Relaxed structures from a DFT study of an O vacancy holding one H in amorphous In-Ga-Zn oxide (In:Ga:Zn = 1:4:1)

They can include metastable forms and reference structures, such as a clean host or a free molecule. Learned potentials proposed many of the starting structures, and made any amorphous part.

A periodic cell (Ga48HIn12O101Zn12, charge -1), relaxed in HSE06:
174
Lattice="12.8658 0 0 0 12.8658 0 0 0 12.8658" pbc="T T T"
O 10.296 1.409 0.092
O 4.715 6.297 0.075
O 12.475 3.475 0.388
Ga 9.738 6.729 0.449
Ga 8.61 0.679 0.635
O 1.726 6.868 0.643
In 6.547 7.216 0.559
Zn 8.038 10.021 0.636
O 4.095 0.444 0.713
Zn 4.479 4.433 0.661
Ga 7.976 4.042 0.801
O 11.524 6.993 0.828
Ga 4.086 11.302 0.751
O 9.693 4.806 0.93
O 0.183 9.257 0.972
Zn 12.179 5.206 1.091
O 2.184 11.637 1.114
Ga 5.68 1.433 1.178
Ga 11.482 2.16 1.281
In 2.036 0.898 1.452
O 8.085 2.39 1.514
O 6.517 9.049 1.499
O 6.932 5.405 1.597
O 12.814 1.024 1.896
O 5.351 3.073 1.916
O 3.073 4.537 1.994
O 9.325 9.931 2.085
Ga 1.911 5.905 2.189
O 9.213 6.9 2.323
O 9.211 0.241 2.388
O 4.342 10.753 2.527
Ga 12.512 9.568 2.642
O 6.322 0.584 2.732
O 11.802 11.322 2.657
Ga 9.951 11.501 2.721
O 10.891 2.963 2.843
O 0.296 5.314 2.781
O 2.652 2.07 3.027
In 9.79 4.894 3.049
Ga 5.627 9.525 3.007
Zn 2.502 10.936 3.058
Ga 4.041 3.365 3.184
O 2.774 7.18 3.238
Ga 9.569 8.44 3.158
Ga 12.832 12.692 3.296
Ga 6.794 5.273 3.482
In 8.115 1.743 3.555
O 1.207 9.694 3.584
O 11.263 8.787 3.745
O 1.739 12.623 3.68
O 8.072 3.938 3.796
O 4.978 4.92 3.915
O 5.444 7.953 3.916
Ga 4.234 6.555 4.147
O 6.486 10.794 4.137
Ga 5.758 12.507 4.168
Ga 11.308 2.211 4.481
Ga 1.971 8.299 4.542
O 8.296 8.65 4.521
O 9.513 11.366 4.537
Ga 2.914 1.034 4.576
O 10.719 5.683 4.632
O 11.819 0.421 4.688
O 4.431 2.222 4.704
In 12.814 5.43 4.88
O 0.397 7.465 4.873
Ga 7.154 7.197 4.966
Ga 8.021 10.393 5.036
O 4.097 12.4 5.036
O 9.625 1.987 5.169
O 6.914 0.688 5.28
O 12.528 3.266 5.303
O 3.241 9.367 5.384
H 6.756 3.357 5.558
Ga 11.964 8.695 5.558
Ga 10.926 11.887 5.624
O 3.472 6.835 5.787
O 12.133 10.561 5.84
Ga 5.819 2.122 5.891
O 1.75 4.842 5.957
O 2.001 1.556 6.176
Ga 3.53 11.039 6.23
Zn 7.756 4.47 6.338
Ga 1.123 3.197 6.416
Ga 10.219 6.017 6.409
O 8.386 6.489 6.445
O 6.173 7.673 6.499
O 10.518 8.058 6.547
Ga 4.445 8.341 6.571
O 1.755 11.526 6.61
O 8.066 10.685 6.828
Ga 9.759 2.45 6.987
O 9.533 4.263 6.998
O 11.979 5.808 6.954
Zn 7.992 12.769 6.982
O 0.387 8.62 7.082
O 4.857 10.128 7.129
O 10.185 12.562 7.12
Ga 2.717 5.944 7.28
Zn 9.153 9.041 7.344
Ga 1.888 0.293 7.523
O 5.085 2.269 7.529
Ga 0.527 10.384 7.481
O 6.419 5.068 7.597
O 8.227 1.729 7.662
Ga 7.177 6.807 7.907
O 11.23 1.971 7.975
Ga 12.71 7.122 7.978
O 3.481 4.463 8.131
O 3.797 7.534 8.124
O 6.339 12.566 8.062
O 3.521 12.518 8.184
O 0.889 3.26 8.258
In 6.448 10.522 8.434
Ga 11.433 12.808 8.449
Ga 5.282 3.957 8.453
O 7.659 8.674 8.52
O 1.425 6.392 8.599
O 12.035 10.913 8.609
O 0.48 0.346 8.658
Ga 5.016 0.838 8.798
O 1.926 10.01 8.941
Ga 12.057 3.218 9.02
Ga 2.464 3.43 9.263
O 11.68 7.655 9.418
Ga 2.996 8.545 9.392
Ga 7.951 1.629 9.466
O 3.364 1.901 9.597
O 11.13 4.668 9.617
O 7.944 6.41 9.578
Ga 3.142 11.333 9.588
O 6.307 2.44 9.706
O 4.306 9.912 9.882
O 10.936 0.043 10.218
O 9.192 2.78 10.188
O 5.211 4.769 10.162
O 8.108 0.064 10.344
In 8.933 4.788 10.338
In 11.905 9.69 10.308
Ga 11.504 6.213 10.541
O 6.903 10.459 10.515
O 5.082 12.848 10.511
Zn 1.645 6.087 10.56
In 8.207 8.374 10.585
O 9.839 9.754 10.573
O 12.455 2.283 10.651
In 0.365 0.175 10.781
O 3.121 7.335 10.795
O 1.894 4.135 10.867
Zn 4.919 6.481 10.864
Zn 9.513 11.639 10.938
O 2.355 12.145 11.021
Zn 10.509 1.735 11.09
Ga 5.975 3.454 11.201
O 0.626 8.732 11.338
O 9.914 6.28 11.449
O 6.058 8.032 11.388
Ga 5.316 9.753 11.435
In 3.628 1.117 11.531
Ga 6.711 12.292 11.458
O 0.049 6.035 11.649
O 12.592 11.313 11.623
Ga 0.731 3.147 11.867
O 7.467 4.261 11.916
O 1.625 1.554 12.317
O 4.669 2.851 12.285
In 1.37 10.405 12.473
O 3.519 9.651 12.628
O 5.648 11.142 12.632
O 6.865 0.902 12.708
O 8.421 8.005 12.726
O 8.54 11.737 12.71
Ga 0.171 7.655 12.818
Zn 3.286 7.709 12.796

A periodic cell (Ga48In12O102Zn12), relaxed in r2SCAN:
174
Lattice="12.8658 0 0 0 12.8658 0 0 0 12.8658" pbc="T T T"
O 4.704 6.3 0.016
O 7.044 1.067 0.061
O 10.143 1.576 0.114
O 12.464 3.495 0.379
Ga 9.772 6.754 0.37
Ga 8.71 0.448 0.569
O 1.761 6.849 0.581
In 6.553 7.155 0.576
Zn 8.026 9.932 0.59
Ga 8.059 4.091 0.749
Zn 4.612 4.476 0.698
O 4.098 0.449 0.771
O 11.542 6.992 0.816
Ga 4.122 11.273 0.774
O 9.746 4.851 0.883
O 0.225 9.229 0.927
O 2.222 11.589 1.106
Ga 5.653 1.412 1.242
Zn 12.092 5.177 1.202
Ga 11.462 2.207 1.281
In 1.974 0.851 1.429
O 6.466 9.021 1.43
O 6.743 5.241 1.471
O 12.728 0.952 1.805
O 3.087 4.476 1.894
Ga 1.958 5.887 2.117
O 9.266 9.942 2.079
O 5.365 3.018 2.155
O 9.127 6.932 2.215
O 9.214 0.267 2.365
O 8.113 3.271 2.467
Ga 12.544 9.521 2.596
O 4.382 10.693 2.559
O 11.777 11.268 2.616
O 6.33 0.478 2.749
Ga 9.941 11.482 2.729
O 10.937 3.055 2.828
O 0.365 5.293 2.76
O 2.433 2.067 3.039
Ga 5.645 9.379 3.001
In 9.531 4.955 3.076
O 2.887 7.157 3.147
Ga 9.588 8.422 3.091
Zn 2.516 10.869 3.063
Ga 3.809 3.32 3.225
Ga 6.528 4.243 3.248
Ga 12.768 12.663 3.251
O 1.222 9.624 3.577
O 1.678 12.551 3.628
O 11.277 8.751 3.688
In 8.061 1.47 3.788
O 5.685 7.685 3.8
O 4.854 4.777 3.985
Ga 4.296 6.474 4.118
O 6.465 10.628 4.144
Ga 5.671 12.307 4.105
O 7.652 5.479 4.252
Ga 11.303 2.234 4.437
Ga 2.023 8.199 4.5
O 8.354 8.607 4.49
O 9.463 11.41 4.535
O 11.754 0.412 4.633
Ga 2.789 0.95 4.559
O 10.672 5.637 4.589
O 4.273 2.107 4.679
O 6.918 3.042 4.842
In 12.796 5.373 4.835
O 0.418 7.404 4.806
Ga 7.254 7.171 4.981
Ga 8.027 10.342 5.045
O 4.018 12.31 4.971
O 9.621 2.05 5.149
O 3.345 9.323 5.237
O 6.809 0.385 5.341
O 12.522 3.243 5.308
Ga 12.022 8.678 5.489
Ga 10.924 11.86 5.625
O 3.422 6.834 5.711
Ga 5.739 1.947 5.763
O 12.161 10.554 5.782
O 1.778 4.785 5.918
Zn 7.708 4.405 6.061
O 1.932 1.489 6.174
Ga 3.522 10.957 6.169
Ga 1.117 3.161 6.422
Ga 10.221 6.006 6.384
O 6.129 7.536 6.428
O 8.461 6.71 6.54
O 10.63 8.038 6.527
Ga 4.449 8.299 6.533
O 1.788 11.487 6.608
O 8.061 10.581 6.838
O 9.433 4.299 6.947
O 11.992 5.748 6.911
Ga 9.741 2.49 6.991
O 0.489 8.596 7.002
Zn 7.991 12.66 7.001
O 4.852 10.086 7.099
O 10.176 12.527 7.12
Ga 2.723 5.895 7.231
Zn 9.086 8.814 7.264
Ga 0.536 10.354 7.449
Ga 1.912 0.254 7.539
O 5.157 2.215 7.451
O 6.467 4.957 7.455
O 8.222 1.661 7.583
O 11.252 1.972 7.912
Ga 7.133 6.702 7.893
Ga 12.73 7.106 7.893
O 3.534 4.441 8.1
O 3.827 7.492 8.086
O 3.553 12.534 8.227
O 6.412 12.526 8.199
O 0.919 3.24 8.272
Ga 5.337 3.899 8.402
Ga 11.451 12.809 8.425
O 1.435 6.354 8.548
O 7.584 8.593 8.524
In 6.426 10.447 8.456
O 12.062 10.911 8.575
O 0.496 0.351 8.666
Ga 5.057 0.843 8.819
O 1.95 9.986 8.937
Ga 12.068 3.195 9.006
Ga 2.506 3.441 9.258
O 11.707 7.662 9.336
Ga 7.964 1.589 9.391
Ga 3.042 8.526 9.355
O 3.47 1.949 9.628
O 11.146 4.676 9.558
O 7.841 6.307 9.583
Ga 3.152 11.308 9.587
O 6.328 2.417 9.665
O 4.371 9.916 9.855
O 9.274 2.743 9.995
O 5.261 4.723 10.145
O 10.932 0.029 10.201
In 8.991 4.744 10.228
In 11.931 9.668 10.268
O 8.174 0.155 10.487
Zn 1.665 6.09 10.516
Ga 11.527 6.231 10.472
O 9.849 9.707 10.524
O 6.939 10.485 10.544
O 5.15 0.052 10.592
In 8.226 8.282 10.554
O 12.428 2.286 10.661
In 0.371 0.179 10.789
Zn 4.962 6.456 10.82
O 3.158 7.318 10.752
Zn 9.508 11.571 10.816
O 1.932 4.136 10.868
O 2.39 12.135 11.035
Zn 10.463 1.71 11.075
Ga 6.024 3.41 11.193
O 9.904 6.342 11.346
O 0.668 8.704 11.292
O 6.082 8.018 11.363
Ga 6.739 12.272 11.443
Ga 5.351 9.745 11.458
In 3.641 1.138 11.565
O 0.059 6.023 11.588
O 12.599 11.298 11.611
Ga 0.721 3.186 11.855
O 7.615 4.071 11.862
O 1.628 1.568 12.299
O 4.832 2.807 12.43
In 1.407 10.385 12.428
O 3.6 9.643 12.599
Zn 3.31 7.709 12.748
O 8.419 8.005 12.699
O 5.7 11.184 12.664
O 8.571 11.633 12.659
Ga 0.193 7.614 12.774

A periodic cell (Ga48HIn12O101Zn12, charge +1), relaxed in r2SCAN:
174
Lattice="12.8658 0 0 0 12.8658 0 0 0 12.8658" pbc="T T T"
O 4.674 6.296 0.024
O 10.324 1.495 0.143
O 12.521 3.506 0.403
Ga 9.722 6.678 0.376
O 7.44 1.892 0.508
In 6.556 7.139 0.534
Ga 8.773 0.576 0.62
O 1.709 6.839 0.601
Zn 7.984 9.969 0.629
Ga 7.995 3.823 0.716
Zn 4.508 4.488 0.682
O 4.23 0.483 0.765
O 11.501 6.957 0.822
Ga 4.145 11.29 0.775
O 9.643 4.736 0.893
O 0.198 9.234 0.925
O 2.265 11.638 1.088
Zn 12.096 5.176 1.214
Ga 5.702 1.573 1.285
Ga 11.568 2.201 1.333
O 6.793 5.219 1.409
O 6.464 9.006 1.44
In 2.054 0.88 1.457
O 12.835 0.987 1.895
O 3.051 4.517 1.951
O 9.307 9.973 2.039
O 5.338 3.135 2.202
Ga 1.913 5.924 2.164
O 9.107 6.911 2.211
O 9.292 0.289 2.392
O 4.37 10.678 2.532
Ga 12.543 9.546 2.597
O 11.831 11.311 2.627
O 6.373 0.547 2.74
Ga 9.999 11.491 2.736
O 10.925 3.018 2.847
O 8.046 3.367 2.773
O 0.333 5.29 2.797
Ga 9.585 8.425 3.044
Ga 5.656 9.43 3.006
O 2.524 2.07 3.079
Ga 6.485 4.492 3.114
In 9.506 4.945 3.07
O 2.86 7.212 3.147
Zn 2.536 10.874 3.072
Ga 3.811 3.398 3.289
Ga 12.849 12.668 3.322
O 1.208 9.662 3.588
O 11.256 8.795 3.678
O 1.761 12.566 3.682
In 8.142 1.478 3.762
O 5.671 7.746 3.829
O 4.868 4.867 4.021
Ga 4.27 6.559 4.128
O 6.484 10.722 4.125
Ga 5.77 12.448 4.19
O 7.569 5.508 4.33
O 8.334 8.63 4.428
Ga 11.324 2.231 4.456
Ga 2.005 8.238 4.524
O 9.489 11.429 4.532
Ga 2.897 0.993 4.602
O 10.631 5.653 4.581
O 11.787 0.425 4.674
O 4.366 2.222 4.736
O 0.395 7.434 4.803
In 12.749 5.403 4.859
Ga 7.225 7.229 5.018
Ga 8.045 10.357 4.999
O 4.104 12.382 5.009
O 9.635 2.06 5.202
O 3.338 9.38 5.227
O 6.958 0.553 5.342
O 12.482 3.263 5.379
Ga 12.022 8.726 5.472
Ga 5.928 2.389 5.694
O 3.372 6.899 5.709
Ga 10.915 11.897 5.652
O 12.159 10.599 5.796
O 1.746 4.832 5.897
Zn 7.495 4.304 5.993
O 1.985 1.543 6.183
Ga 3.529 11.01 6.151
Ga 1.136 3.199 6.422
Ga 10.159 6.038 6.361
O 8.457 6.833 6.544
O 6.106 7.622 6.465
O 10.665 8.066 6.527
Ga 4.411 8.343 6.55
O 1.798 11.528 6.617
O 8.072 10.577 6.796
O 9.281 4.36 6.899
O 11.924 5.756 6.92
Ga 9.805 2.633 6.971
O 0.493 8.632 6.999
Zn 8.034 12.636 6.987
O 4.818 10.125 7.12
O 10.138 12.592 7.14
Ga 2.66 5.95 7.225
Zn 9.102 8.826 7.235
Ga 1.923 0.295 7.536
H 7.407 2.136 7.508
O 5.354 2.281 7.491
O 6.44 5.059 7.478
Ga 0.528 10.393 7.45
O 8.27 1.745 7.763
Ga 7.145 6.765 7.906
Ga 12.656 7.154 7.865
O 11.199 2.037 7.981
O 3.482 4.456 8.029
O 3.753 7.525 8.084
O 6.475 12.531 8.184
O 3.576 12.587 8.229
O 0.941 3.257 8.276
Ga 5.278 3.997 8.366
In 6.446 10.432 8.393
O 1.36 6.377 8.535
O 7.631 8.635 8.533
Ga 11.442 12.828 8.452
O 12.029 10.943 8.57
O 0.49 0.382 8.652
Ga 5.111 0.874 8.801
Ga 12.105 3.256 9.02
O 1.908 10.039 8.955
Ga 2.53 3.465 9.267
O 11.663 7.709 9.334
Ga 2.977 8.557 9.363
O 11.128 4.706 9.546
O 3.546 2 9.634
O 7.849 6.36 9.589
Ga 3.156 11.338 9.563
Ga 8.033 1.649 9.673
O 6.402 2.43 9.764
O 4.333 9.919 9.852
O 5.141 4.734 10.114
O 10.95 0.089 10.229
O 9.328 2.786 10.202
In 8.968 4.802 10.281
In 11.936 9.699 10.277
O 8.186 0.106 10.544
Zn 1.632 6.117 10.491
Ga 11.517 6.263 10.458
O 6.925 10.379 10.498
O 5.225 0.066 10.577
In 8.236 8.324 10.573
O 12.528 2.334 10.662
O 9.869 9.777 10.663
In 0.447 0.215 10.784
Zn 4.908 6.471 10.813
O 3.118 7.345 10.757
O 1.982 4.179 10.876
Zn 9.604 11.638 10.919
O 2.444 12.192 11.021
Zn 10.646 1.793 11.147
Ga 6.006 3.522 11.188
O 0.646 8.715 11.304
Ga 6.746 12.065 11.304
O 9.914 6.366 11.362
O 6.05 7.991 11.361
Ga 5.261 9.673 11.458
In 3.706 1.147 11.564
O 0.043 6.032 11.577
O 12.644 11.342 11.599
O 7.532 4.307 11.837
Ga 0.8 3.224 11.89
O 1.707 1.609 12.33
O 4.885 2.822 12.46
In 1.408 10.386 12.451
O 3.567 9.626 12.61
O 5.674 11.141 12.606
O 8.409 8.013 12.704
O 8.359 11.792 12.737
Ga 0.149 7.611 12.778
Zn 3.263 7.689 12.772

A periodic cell (Ga48HIn12O101Zn12, charge +1), relaxed in HSE06:
174
Lattice="12.8658 0 0 0 12.8658 0 0 0 12.8658" pbc="T T T"
O 8.864 11.685 0.134
O 10.326 1.567 0.154
O 12.521 3.537 0.386
Ga 9.734 6.647 0.397
O 7.446 1.874 0.548
In 6.555 7.136 0.51
Ga 8.816 0.584 0.63
O 1.72 6.903 0.626
Zn 8.092 9.91 0.646
O 4.28 0.469 0.714
Ga 7.976 3.806 0.708
Zn 4.511 4.489 0.671
Ga 4.2 11.295 0.728
O 11.514 6.967 0.801
O 9.608 4.723 0.895
O 0.179 9.283 0.912
O 2.301 11.653 1.04
Zn 12.177 5.219 1.204
Ga 5.721 1.544 1.31
Ga 11.572 2.245 1.339
O 6.782 5.219 1.387
O 6.48 9.001 1.403
In 2.051 0.872 1.455
O 12.834 1.013 1.881
O 3.068 4.536 1.956
O 9.303 9.905 2.145
O 5.348 3.125 2.185
Ga 1.95 5.954 2.166
O 9.164 6.888 2.24
O 9.299 0.353 2.438
O 4.389 10.67 2.485
Ga 12.537 9.579 2.594
O 11.802 11.327 2.631
Ga 9.954 11.508 2.655
O 6.364 0.554 2.784
O 8.041 3.375 2.793
O 0.368 5.343 2.808
O 10.936 3.042 2.863
O 2.579 2.051 3.045
Ga 5.679 9.432 2.97
Zn 2.545 10.897 3.01
Ga 6.498 4.504 3.1
In 9.52 4.924 3.063
Ga 9.64 8.376 3.117
O 2.891 7.224 3.161
Ga 3.835 3.398 3.276
Ga 12.824 12.693 3.299
O 1.234 9.668 3.539
O 1.746 12.581 3.63
O 11.322 8.76 3.7
In 8.129 1.489 3.785
O 5.683 7.766 3.828
O 4.884 4.87 3.994
Ga 4.297 6.563 4.135
O 6.493 10.716 4.104
Ga 5.77 12.432 4.21
O 7.562 5.529 4.32
Ga 11.302 2.243 4.474
Ga 2.018 8.266 4.493
O 8.364 8.617 4.471
O 9.491 11.438 4.493
Ga 2.895 0.993 4.582
O 10.636 5.641 4.574
O 11.791 0.444 4.671
O 4.35 2.239 4.76
In 12.749 5.429 4.859
O 0.448 7.45 4.883
Ga 7.222 7.241 5.025
Ga 8.067 10.362 4.96
O 4.086 12.367 4.986
O 9.619 2.058 5.226
O 3.327 9.372 5.258
O 6.935 0.544 5.372
O 12.475 3.283 5.361
Ga 12.05 8.744 5.51
Ga 10.909 11.9 5.608
Ga 5.931 2.398 5.683
O 3.429 6.871 5.721
O 12.148 10.61 5.821
O 1.727 4.84 5.89
Zn 7.511 4.329 5.974
O 1.957 1.544 6.143
Ga 3.51 11.014 6.159
Ga 10.161 6.021 6.349
Ga 1.118 3.203 6.395
O 8.469 6.821 6.53
O 6.128 7.672 6.481
O 10.679 8.055 6.525
Ga 4.411 8.346 6.554
O 1.775 11.521 6.591
O 8.053 10.575 6.764
O 9.274 4.351 6.904
O 11.91 5.753 6.921
Ga 9.757 2.619 7.003
Zn 8.017 12.636 6.995
O 0.462 8.651 7.072
O 4.822 10.147 7.114
O 10.115 12.569 7.105
Ga 2.617 5.982 7.204
Zn 9.116 8.824 7.208
O 6.421 5.113 7.427
Ga 1.874 0.289 7.488
O 5.414 2.344 7.517
Ga 0.543 10.407 7.508
H 7.364 2.105 7.614
O 8.242 1.73 7.837
Ga 7.186 6.772 7.9
Ga 12.622 7.15 7.877
O 11.159 2.021 7.99
O 3.439 4.491 8.024
O 3.683 7.578 8.071
O 0.925 3.216 8.25
O 3.548 12.64 8.162
Ga 5.226 4.088 8.284
In 6.477 10.394 8.327
O 6.529 12.54 8.328
Ga 11.37 12.78 8.445
O 1.32 6.343 8.517
O 7.675 8.616 8.53
O 0.424 0.357 8.588
O 12.012 10.925 8.606
Ga 5.07 0.923 8.782
Ga 12.104 3.206 9.017
O 1.951 10.133 8.958
Ga 2.494 3.473 9.243
O 11.647 7.673 9.367
Ga 2.986 8.636 9.369
O 3.528 2.032 9.629
O 11.15 4.643 9.607
O 7.911 6.33 9.565
Ga 3.243 11.443 9.597
Ga 8.02 1.538 9.759
O 6.337 2.185 9.895
O 4.329 9.943 9.869
O 5.214 4.721 10.053
O 10.83 0.071 10.203
O 9.284 2.741 10.213
In 8.975 4.761 10.311
In 11.895 9.671 10.286
O 6.903 10.371 10.415
Zn 1.63 6.142 10.459
Ga 11.521 6.223 10.485
O 4.934 12.77 10.458
In 8.275 8.27 10.562
In 0.382 0.163 10.696
O 12.546 2.264 10.662
O 3.126 7.366 10.729
O 9.85 9.734 10.682
O 1.929 4.183 10.839
Zn 4.9 6.454 10.799
O 8.09 0.119 10.877
O 2.346 12.235 11.004
Ga 5.992 3.474 11.147
Zn 9.633 11.598 11.148
Ga 6.531 12.06 11.059
Zn 10.642 1.782 11.152
O 6.086 7.972 11.332
O 0.654 8.771 11.304
O 9.921 6.306 11.384
Ga 5.294 9.647 11.446
In 3.658 1.202 11.564
O 0.069 6.09 11.582
O 12.568 11.356 11.598
O 7.512 4.247 11.817
Ga 0.8 3.203 11.888
O 1.753 1.669 12.39
O 4.848 2.846 12.424
In 1.369 10.447 12.435
O 3.626 9.654 12.585
O 5.762 11.167 12.553
Zn 3.267 7.714 12.737
O 8.42 7.962 12.701
Ga 0.162 7.657 12.778
O 4.679 6.303 12.856

A periodic cell (Ga48HIn12O101Zn12, charge +1), relaxed in r2SCAN:
174
Lattice="12.8658 0 0 0 12.8658 0 0 0 12.8658" pbc="T T T"
O 10.283 1.526 0.124
O 4.675 6.332 0.077
O 12.531 3.506 0.395
Ga 9.731 6.66 0.355
O 7.401 1.921 0.525
O 1.731 6.714 0.542
Ga 8.737 0.597 0.6
In 6.575 7.158 0.558
Zn 7.966 10.004 0.592
Ga 7.999 3.815 0.717
O 4.197 0.525 0.794
O 11.514 6.934 0.817
Ga 4.129 11.289 0.776
Zn 4.694 4.597 0.885
O 9.632 4.732 0.874
O 0.334 9.146 1.007
O 2.262 11.641 1.091
Zn 12.188 5.184 1.195
Ga 5.659 1.639 1.309
Ga 11.547 2.212 1.306
O 6.458 9.042 1.412
In 2.053 0.898 1.489
O 6.738 5.2 1.474
O 12.824 1.004 1.87
O 9.294 9.971 1.993
Ga 1.908 6.124 2.246
O 9.108 6.891 2.195
O 9.255 0.275 2.367
O 5.321 3.201 2.352
O 4.369 10.693 2.541
O 3.452 5.065 2.586
Ga 12.546 9.564 2.612
O 11.816 11.321 2.566
O 6.323 0.579 2.745
Ga 9.981 11.483 2.71
O 10.956 3.037 2.84
O 8.102 3.324 2.761
O 0.431 5.247 2.785
Ga 9.554 8.428 3.009
Ga 5.636 9.398 2.99
O 2.544 2.19 3.077
In 9.582 4.919 3.052
O 2.799 7.536 3.08
Zn 2.534 10.895 3.085
Ga 6.611 4.426 3.199
Ga 12.832 12.672 3.284
Ga 3.843 3.419 3.501
O 1.773 12.659 3.596
O 5.648 7.657 3.719
O 11.218 8.818 3.651
O 1.132 9.816 3.702
In 8.135 1.431 3.785
Ga 4.144 6.542 3.923
O 6.463 10.689 4.115
Ga 5.724 12.407 4.152
O 5.061 4.899 4.437
O 7.666 5.458 4.353
O 8.305 8.619 4.403
Ga 11.321 2.23 4.46
O 9.47 11.416 4.505
O 11.78 0.41 4.646
Ga 2.89 1.019 4.612
O 10.673 5.644 4.576
Ga 1.949 8.346 4.572
O 0.366 7.442 4.695
O 4.377 2.218 4.837
In 12.783 5.393 4.856
Ga 7.243 7.182 4.983
Ga 8.025 10.352 5.008
O 4.067 12.373 5.002
O 9.635 2.043 5.18
O 3.328 9.408 5.246
O 6.912 0.481 5.331
O 12.517 3.257 5.334
H 5.314 4.874 5.381
Ga 11.978 8.7 5.438
O 3.367 6.867 5.604
Ga 10.9 11.883 5.628
Ga 6.013 2.226 5.847
O 12.114 10.563 5.798
O 1.783 4.801 5.886
Zn 7.585 4.167 6.085
O 1.955 1.523 6.184
Ga 3.531 11.023 6.204
Ga 1.124 3.187 6.432
Ga 10.176 5.985 6.365
O 6.112 7.587 6.4
O 8.461 6.785 6.542
O 10.655 8.032 6.522
Ga 4.417 8.313 6.465
O 1.767 11.518 6.599
O 8.074 10.57 6.802
O 9.347 4.303 6.921
O 11.961 5.748 6.906
O 0.512 8.605 6.915
Ga 9.737 2.507 7.018
Zn 8.013 12.675 7.046
O 4.833 10.083 7.099
O 10.167 12.554 7.129
Ga 2.705 5.931 7.201
Zn 9.085 8.793 7.225
O 6.35 5.016 7.403
Ga 0.5 10.363 7.414
Ga 1.893 0.274 7.538
O 5.18 2.204 7.511
O 8.251 1.665 7.677
Ga 12.684 7.154 7.845
Ga 7.117 6.714 7.869
O 11.24 2 7.952
O 3.509 4.44 8.04
O 3.779 7.492 8.01
O 3.535 12.518 8.225
O 6.408 12.482 8.196
O 0.929 3.267 8.277
Ga 5.314 3.902 8.436
In 6.438 10.399 8.385
Ga 11.449 12.829 8.435
O 1.402 6.409 8.514
O 7.605 8.593 8.52
O 12.051 10.926 8.577
O 0.491 0.369 8.677
Ga 5.045 0.814 8.786
O 1.893 9.969 8.915
Ga 12.086 3.233 9.012
Ga 2.529 3.459 9.255
O 11.682 7.712 9.309
Ga 2.987 8.5 9.304
Ga 7.96 1.673 9.476
O 11.118 4.69 9.541
O 7.793 6.309 9.563
Ga 3.089 11.277 9.566
O 3.476 1.959 9.658
O 6.37 2.569 9.729
O 4.311 9.892 9.84
O 10.94 0.057 10.215
O 9.256 2.778 10.165
O 5.081 4.739 10.161
In 8.945 4.781 10.272
In 11.909 9.704 10.284
Ga 11.506 6.259 10.422
O 8.144 0.187 10.511
Zn 1.633 6.092 10.473
O 6.907 10.395 10.496
O 5.224 0.148 10.596
In 8.218 8.288 10.558
O 9.829 9.78 10.629
O 12.481 2.303 10.663
O 3.115 7.332 10.737
In 0.408 0.191 10.8
Zn 4.916 6.478 10.835
Zn 9.522 11.651 10.825
O 1.952 4.164 10.862
O 2.418 12.153 11.028
Zn 10.553 1.759 11.094
Ga 5.979 3.553 11.239
O 9.897 6.378 11.326
O 0.615 8.723 11.327
Ga 6.734 12.104 11.278
O 6.047 7.997 11.369
Ga 5.251 9.684 11.447
O 0.029 6.038 11.546
In 3.678 1.152 11.587
O 12.616 11.325 11.641
Ga 0.769 3.196 11.855
O 7.503 4.366 11.875
O 1.692 1.603 12.344
In 1.401 10.382 12.467
O 4.887 2.89 12.585
O 3.558 9.616 12.613
O 5.627 11.177 12.575
O 8.412 7.998 12.698
O 8.309 11.824 12.699
Ga 0.166 7.585 12.766
Zn 3.248 7.696 12.755
